Relaxed surfaces of Ca2TiPt7P3 (I-4m2)

Miller indices refer to the conventional cell with roughly a = 4.1 Å, c = 27.2 Å. A slab's termination, or an adsorbate's site, needn't be the most stable one. Unless it was free, the lattice is the bulk crystal's, which may come from another functional.

A (001) slab (2 Ca, 3 P, 7 Pt and 1 Ti atoms), relaxed in r2SCAN with the first 8 atoms held:
13
Lattice="4.0204 0 0 0 4.0204 0 0 0 27.3539" pbc="T T F"
Ca 0 0 6.429
Pt 2.01 2.01 7.422
P 0 2.01 8.486
Pt 0 0 9.679
Ca 2.01 2.01 10.771
P 0 0 11.97
Pt 2.01 0 13.341
Pt 0 2.01 13.37
Pt 0 0 15.261
Ti 2.01 2.01 15.321
Pt 2.01 0 17.207
Pt 0 2.01 17.21
P 0 0 18.541

A (001) slab with CO added as an adsorbate (1 C, 4 Ca, 1 O, 6 P, 14 Pt and 2 Ti atoms), relaxed in r2SCAN with the first 20 atoms held:
28
Lattice="4.0204 4.0204 0 -4.0204 4.0204 0 0 0 27.3539" pbc="T T F"
P 0 0 6.315
P 0 4.02 6.315
Pt 0 2.01 7.645
Pt -2.01 4.02 7.646
Pt 2.01 4.02 7.646
Pt 0 6.031 7.645
Pt 0 0 9.572
Ti -2.01 2.01 9.572
Ti 2.01 2.01 9.572
Pt 0 4.02 9.572
Pt 0 2.01 11.484
Pt -2.01 4.02 11.513
Pt 2.01 4.02 11.513
Pt 0 6.031 11.484
P 0 0 12.884
P 0 4.02 12.884
Ca -2.01 2.01 14.082
Ca 2.01 2.01 14.082
Pt 0 0 15.175
Pt 0 4.02 15.175
P 0.058 2.006 16.377
P -0.058 6.026 16.377
Pt -2.01 2.064 17.308
Pt -2.01 5.741 17.609
Ca 0.18 3.987 18.516
Ca 3.841 3.988 18.516
C 2.011 2.115 19.458
O 2.008 3.205 20.065
